Relaxed surfaces of ZrGePt (F-43m)

Miller indices refer to the conventional cell with roughly a = 6.2 Å. A slab's termination, or an adsorbate's site, needn't be the most stable one. Unless it was free, the lattice is the bulk crystal's, which may come from another functional.

A (111) slab (4 Ge, 4 Pt and 4 Zr atoms), relaxed in r2SCAN+rVV10 with the first 6 atoms held:
12
Lattice="4.3501 0 0 -2.1751 3.7673 0 0 0 27.4315" pbc="T T F"
Ge 2.175 1.256 11.052
Pt 0 0 11.94
Zr 0 2.512 12.828
Ge 0 0 14.604
Pt 0 2.512 15.492
Zr 2.175 1.256 16.38
Ge 0 2.512 7.816
Pt 2.175 1.256 8.411
Zr 0 0 9.245
Ge 0 2.512 18.162
Pt 2.175 1.256 19.08
Zr 0 0 19.841

A (100) slab (10 Ge, 10 Pt and 10 Zr atoms), relaxed in r2SCAN+rVV10:
30
Lattice="6.152 0 0 0 6.152 0 0 0 30.3801" pbc="T T F"
Pt 1.538 4.614 7.922
Ge 3.132 0.056 8.995
Zr 6.007 0.145 9.049
Zr 3.221 2.931 9.049
Ge 6.096 3.02 8.995
Pt 1.538 1.538 10.607
Pt 4.614 4.614 10.607
Zr 3.078 0.002 12.116
Ge 6.148 0.004 12.107
Ge 3.081 3.072 12.107
Zr 6.15 3.074 12.116
Pt 1.538 4.614 13.646
Pt 4.614 1.538 13.652
Zr 0.004 0 15.19
Ge 3.077 0 15.19
Zr 3.072 3.076 15.19
Ge 6.151 3.076 15.19
Pt 1.538 1.538 16.734
Pt 4.614 4.614 16.728
Ge 3.081 3.08 18.273
Zr 6.15 3.078 18.264
Zr 3.078 6.15 18.264
Ge 6.148 6.148 18.273
Pt 4.614 1.538 19.773
Pt 1.538 4.614 19.773
Zr 3.221 3.221 21.331
Zr 6.007 6.007 21.331
Ge 6.096 3.132 21.385
Ge 3.132 6.096 21.385
Pt 1.538 1.538 22.458

A (331) slab (10 Ge, 10 Pt and 10 Zr atoms), relaxed in r2SCAN+rVV10 with the first 12 atoms held:
30
Lattice="4.3501 0 0 2.1751 9.4809 0 0 0 28.408" pbc="T T F"
Ge 4.35 3.992 11.734
Pt 2.175 2.495 12.087
Zr 4.35 0.998 12.44
Ge 2.175 7.485 13.145
Pt 4.35 5.988 13.498
Zr 2.175 4.491 13.851
Ge 2.175 1.497 14.557
Pt 0 0 14.91
Zr 4.35 7.984 15.263
Ge 4.35 4.99 15.968
Pt 2.175 3.493 16.321
Zr 4.35 1.996 16.674
Ge 4.353 2.643 7.834
Pt 2.181 1.351 8.052
Zr 2.182 9.254 8.227
Ge 2.179 6.398 8.953
Pt 4.358 4.975 9.258
Zr 2.178 3.501 9.569
Ge 2.177 0.437 10.378
Pt 2.176 8.472 10.703
Zr 4.353 6.962 11.011
Ge 2.176 8.523 17.413
Pt 4.351 7.039 17.713
Zr 2.175 5.533 18.035
Ge 2.174 2.417 18.794
Pt 4.349 0.96 19.21
Zr 4.347 8.893 19.578
Ge 4.347 5.911 20.179
Pt 2.164 4.433 20.372
Zr 4.339 3.032 20.815

A (110) slab (7 Ge, 7 Pt and 7 Zr atoms), relaxed in r2SCAN+rVV10:
21
Lattice="4.3501 0 0 0 6.152 0 0 0 28.0504" pbc="T T F"
Zr 0 6.074 7.469
Pt 2.175 1.465 7.645
Ge 0 2.942 7.558
Ge 2.175 0.001 9.683
Zr 2.175 3.12 9.669
Pt 0 4.679 9.677
Zr 0 0.046 11.852
Pt 2.175 1.571 11.852
Ge 0 3.114 11.852
Ge 2.175 0.036 14.025
Zr 2.175 3.113 14.025
Pt 0 4.656 14.025
Zr 0 0.046 16.199
Pt 2.175 1.571 16.199
Ge 0 3.114 16.198
Ge 2.175 0.001 18.367
Zr 2.175 3.12 18.382
Pt 0 4.679 18.374
Pt 2.175 1.465 20.405
Ge 0 2.942 20.493
Zr 0 6.074 20.581

A (111) slab (6 Ge, 6 Pt and 6 Zr atoms), relaxed in r2SCAN+rVV10 with the first 6 atoms held:
18
Lattice="4.3501 0 0 -2.1751 3.7673 0 0 0 34.5353" pbc="T T F"
Ge 0 0 14.604
Pt 0 2.512 15.492
Zr 2.175 1.256 16.38
Ge 0 2.512 18.156
Pt 2.175 1.256 19.044
Zr 0 0 19.932
Ge 0 2.512 7.833
Pt 2.175 1.256 8.43
Zr 0 0 9.255
Ge 2.175 1.256 11.076
Pt 0 0 11.947
Zr 0 2.512 12.823
Ge 2.175 1.256 21.71
Pt 0 0 22.596
Zr 0 2.512 23.491
Ge 0 0 25.268
Pt 0 2.512 26.19
Zr 2.175 1.256 26.953
